Relaxed surfaces of BaMg2Si2O7 (C2/c)

Miller indices refer to the conventional cell with roughly a = 7.2 Å, b = 12.7 Å, c = 13.7 Å, beta = 90.2°. A slab's termination, or an adsorbate's site, needn't be the most stable one. Unless it was free, the lattice is the bulk crystal's, which may come from another functional.

A (023) slab (12 Ba, 24 Mg, 84 O and 24 Si atoms), relaxed in r2SCAN with the first 65 atoms held:
144
Lattice="7.2446 0 0 -3.5717 23.4822 0 0 0 29.301" pbc="T T F"
O 0.834 11.951 12.227
O 4.431 0.399 12.364
O 6.566 1.908 12.416
O 3.076 13.524 12.436
O 4.842 3.943 12.462
Si 5.167 7.899 12.572
O -2.377 15.887 12.609
Si 1.57 19.683 12.603
Ba 2.157 2.267 12.675
Mg 3.61 5.485 12.802
O 0.043 14.663 12.907
O -1.797 23.049 13.004
Mg -0.013 5.895 13.097
O 0.571 20.859 13.116
O 4.276 9.138 13.242
O 5.423 11.604 13.218
Si 5.949 3.157 13.314
Ba 1.44 9.497 13.502
Si -1.27 15.325 13.622
O 0.017 4.044 13.718
O 5.624 6.84 13.719
Mg -0.283 12.776 13.667
O 1.595 6.782 13.8
O -2.002 18.868 14.049
O 2.027 18.926 13.969
Si 4.892 10.383 14.146
Mg 3.905 12.932 14.101
O 3.605 21.664 14.051
Ba 2.183 16.211 14.267
O -0.654 16.57 14.527
Si -2.327 22.55 14.454
O -1.8 14.104 14.551
O 3.051 4.848 14.652
Mg 3.635 19.813 14.671
O 5.419 2.659 14.765
O 3.58 11.045 14.861
Mg 0.013 20.222 14.967
Ba 1.465 23.441 15.093
Si 2.052 6.025 15.166
O -1.245 9.821 15.16
Si -1.545 17.808 15.197
O 0.546 12.184 15.332
O -1.22 21.765 15.306
O 0.628 0.318 15.353
O 2.763 1.827 15.405
O 2.788 13.757 15.541
Mg 3.88 3.453 15.736
Mg -0.308 3.914 15.748
O 4.457 17.093 15.943
O 0.809 5.54 16.08
O 2.943 7.049 16.132
O 1.22 9.085 16.178
O -0.546 18.665 16.152
Si 1.519 1.343 16.319
Si 1.545 13.041 16.288
O 1.245 21.029 16.325
Ba 5.78 7.409 16.391
Mg -0.013 10.627 16.518
O 3.665 19.805 16.623
O 5.397 4.708 16.72
O 0.521 2.519 16.833
Mg 3.61 11.036 16.813
O 1.8 16.746 16.934
Si 2.327 8.299 17.03
O 0.654 14.279 16.958
O 0.393 1.85 8.087
O 3.029 2.828 8.522
O -2.615 22.026 8.778
Si 1.473 2.641 8.951
O -0.625 20.081 8.996
Ba 1.946 20.615 9.095
Mg 0.356 0.306 9.297
O 3.628 9.447 9.296
Mg 3.482 1.031 9.425
O 0.76 4.069 9.462
O 1.885 6.572 9.499
O 0.784 9.984 9.476
O 2.368 18.197 9.542
Si -1.308 21.427 9.524
Ba 5.076 4.115 9.751
O -0.104 22.576 9.771
Mg 3.322 7.685 10.103
Si 2.296 10.009 10.056
O -0.011 16.743 10.143
O 1.709 1.545 10.223
O 5.147 1.678 10.155
Si 1.341 5.312 10.375
O 1.688 13.813 10.373
Mg 0.497 7.935 10.475
Ba -1.464 10.889 10.529
Si 1.345 17.548 10.56
O 2.871 11.432 10.713
O 3.039 23.166 10.926
Ba -1.961 18.522 11.03
O 0.039 5.995 11.115
Mg 0.549 15.166 11.081
O -1.731 21.12 11.109
O 2.114 8.818 11.208
O 2.429 4.717 11.4
Si 2.048 12.67 11.448
Si 5.665 0.878 11.461
Mg 3.472 15.118 11.461
O 2.122 16.432 11.528
O 4.291 6.968 11.571
O 0.712 18.674 11.629
O 2.804 20.224 11.709
O -0.867 8.647 11.763
Mg -3.314 21.811 12.025
Mg -0.283 22.272 11.975
Mg 3.232 17.937 17.223
O 2.007 11.923 17.349
O 3.612 9.199 17.446
Ba 4.976 14.599 17.38
Si 2.313 20.432 17.359
O 5.513 0.64 17.586
O 5.365 11.671 17.571
O 1.998 0.595 17.674
Mg 0.396 17.876 17.676
Si 1.341 15.475 17.914
O 3.818 3.122 17.996
Ba -1.456 21.558 17.994
Si 5.098 4.137 18.236
O 1.779 19.152 18.193
Mg 3.734 1.165 18.336
O 2.877 21.628 18.331
Mg 6.972 1.751 18.48
O 1.782 7.743 18.499
O 2.713 15.036 18.59
O -0.011 16.164 18.554
O -0.185 10.051 18.656
O 5.484 7.812 18.806
Si -1.598 10.738 18.832
O 6.416 3.544 18.937
Si 2.134 23.022 18.862
Ba 1.5 5.066 18.991
O 4.526 5.341 19.193
O 0.566 22.845 19.242
Mg 0.087 8.212 19.395
Mg 3.751 8.687 19.484
O 6.774 0.304 19.763
O 4.599 10.422 19.923
Si 5.255 6.629 19.965
O -0.4 6.442 20.315
O 4.086 7.279 20.831

A (012) slab (16 Ba, 32 Mg, 112 O and 32 Si atoms), relaxed in r2SCAN with the first 86 atoms held:
192
Lattice="7.2446 0 0 0.0506 28.8639 0 0 0 29.5203" pbc="T T F"
O 3.554 4.992 12.279
O 1.797 9.523 12.411
Si 5.675 12.913 12.375
O 5.192 2.219 12.638
O 1.977 2.266 12.551
Si 4.867 5.923 12.566
Si 5.167 20.015 12.585
O 5.423 23.772 12.749
Si 5.974 27.514 12.67
O 4.842 16.078 12.985
Mg 6.962 24.992 13.043
Mg 3.584 3.236 13.133
Ba 1.415 6.888 13.085
Mg 3.61 17.651 13.124
O 4.276 21.33 13.09
O 6.385 8.781 13.153
Mg 3.315 10.895 13.225
O 6.566 14.053 13.201
Ba 2.183 28.476 13.196
O 4.251 7.278 13.296
Mg 0.257 10.436 13.272
O 4.431 12.55 13.344
Ba 1.44 21.719 13.301
O 6.54 0.001 13.407
Mg 7.207 3.68 13.374
Ba 2.157 14.443 13.412
Mg 7.232 18.095 13.364
O 5.974 5.253 13.512
Mg 3.905 25.203 13.454
O 5.444 26.422 13.748
Si 4.892 22.681 13.827
Si 5.649 1.316 13.912
Si 5.949 15.408 13.931
O 1.595 19.065 13.946
O 5.624 19.112 13.859
Si 5.142 8.418 14.122
O 1.775 11.807 14.086
O 7.262 16.339 14.218
O 4.143 9.651 14.48
O 3.58 23.429 14.451
O 1.195 4.654 14.616
O 4.406 0.702 14.745
O 6.648 2.288 14.75
O 0.546 24.62 14.771
O 2.788 26.206 14.776
O 5.999 22.254 14.904
O 3.051 17.257 15.041
O 3.614 3.479 15.07
O 7.177 10.569 15.302
O 5.419 15.101 15.434
Si 2.052 18.49 15.399
O 5.599 7.843 15.574
Si 1.245 11.5 15.589
Si 1.545 25.592 15.608
Si 2.302 4.227 15.694
O 1.57 7.796 15.661
O 1.75 0.486 15.772
O 1.22 21.655 16.009
Mg 3.289 1.705 16.066
Ba 5.037 12.465 16.108
Mg 7.232 23.228 16.147
O 0.654 26.907 16.113
Ba 5.754 5.189 16.219
Mg 7.207 8.813 16.156
O 2.763 14.358 16.176
Mg 6.937 16.472 16.248
O 2.943 19.63 16.225
O 0.628 12.855 16.319
Mg 3.88 16.013 16.296
Ba 5.062 27.296 16.324
O 2.918 5.578 16.431
Mg 3.584 9.257 16.397
O 0.809 18.127 16.367
Ba 5.78 20.02 16.436
Mg 3.61 23.672 16.387
Mg 0.232 1.916 16.477
O 2.352 10.83 16.535
O 1.771 3.136 16.772
Si 1.27 28.258 16.85
Si 2.027 6.893 16.935
O 2.002 24.689 16.883
Si 2.327 20.985 16.955
O 5.217 24.642 16.97
Si 1.519 13.995 17.145
O 5.397 17.385 17.109
O 3.64 21.916 17.241
O 0.36 7.959 8.432
O 2.913 0.547 8.719
O 0.391 13.547 8.874
O 0.187 28.544 8.941
O 3.587 21.105 9.095
O 3.063 14.491 9.222
O 0.726 21.613 9.218
Si 1.503 0.419 9.449
O 1.993 5.983 9.431
Si 1.427 7.515 9.505
Si 1.498 14.397 9.64
O 1.88 18.333 9.713
O 1.747 25.689 9.672
Si 2.247 21.756 9.762
Ba 5.042 1.332 9.915
O 2.674 8.536 9.999
O 0.778 15.867 9.969
O 0.859 1.817 10.101
O 0.886 10.476 10.077
Mg 0.481 27.056 10.135
Ba 5.862 8.926 10.156
Mg 3.318 19.497 10.172
Ba 5.726 22.703 10.17
O 2.791 23.272 10.162
O 3.064 3.241 10.323
Mg 3.458 5.135 10.322
Mg 0.234 12.251 10.322
Ba 5.118 15.905 10.263
Mg 7.204 5.578 10.385
Mg 3.463 12.804 10.356
Mg 0.479 19.795 10.482
Mg 3.337 26.978 10.515
Si 1.345 17.198 10.745
O 1.953 28.291 10.746
Si 2.161 9.883 10.845
Si 2.032 24.579 10.819
O 5.306 6.056 10.942
O 0.489 7.366 10.88
O 5.198 13.484 10.938
O 3.443 10.912 10.979
O 1.696 13.471 11.05
Si 1.667 2.873 11.06
O 2.101 20.776 11.101
O 0.584 4.074 11.4
O 7.275 17.952 11.385
O 4.852 27.887 11.525
O 4.289 18.966 11.711
O 6.369 20.661 11.682
O 0.776 24.005 11.652
O 3.136 25.413 11.712
O 2.425 16.723 11.836
O 6.628 11.666 12.046
O 7.227 26.734 11.994
O 7.212 0.174 17.526
O 0.566 15.242 17.474
O 4.769 10.185 17.685
O 4.058 1.495 17.808
O 0.825 6.247 17.838
O 2.906 7.942 17.81
O 6.418 2.903 17.868
O 2.392 27.885 17.996
O 7.164 8.956 18.135
O 6.61 22.834 18.12
O 5.093 6.132 18.419
O 5.498 13.437 18.47
O 3.751 15.996 18.541
Si 5.527 24.035 18.46
O 1.996 13.424 18.582
O 6.705 19.542 18.64
O 1.888 20.852 18.578
Si 5.162 2.329 18.701
Si 5.033 17.025 18.675
Si 5.849 9.71 18.776
O 5.292 27.481 18.774
Mg 6.715 7.113 19.038
Mg 3.907 28.794 19.006
Mg 7.234 21.33 19.135
Mg 3.731 14.104 19.164
Mg 6.96 14.657 19.198
Mg 3.736 21.773 19.198
O 4.13 23.667 19.197
Ba 1.468 4.205 19.35
Mg 3.877 7.411 19.348
Ba 2.076 11.003 19.258
O 4.403 3.636 19.358
O 6.308 16.432 19.444
Ba 1.332 17.982 19.364
O 6.335 25.091 19.419
Mg 6.764 28.716 19.385
O 4.52 18.372 19.522
O 6.416 11.041 19.551
Ba 2.152 25.576 19.605
O 5.447 1.219 19.848
Si 4.947 5.152 19.758
O 5.314 8.575 19.808
Si 5.696 12.511 19.881
Si 5.767 19.393 20.015
O 5.201 20.925 20.089
Si 5.691 26.489 20.071
O 6.469 5.295 20.303
O 4.131 12.417 20.298
O 3.607 5.803 20.425
O 6.803 13.361 20.646
O 7.058 27.228 20.579
O 4.281 26.361 20.801
O 6.834 18.949 21.088
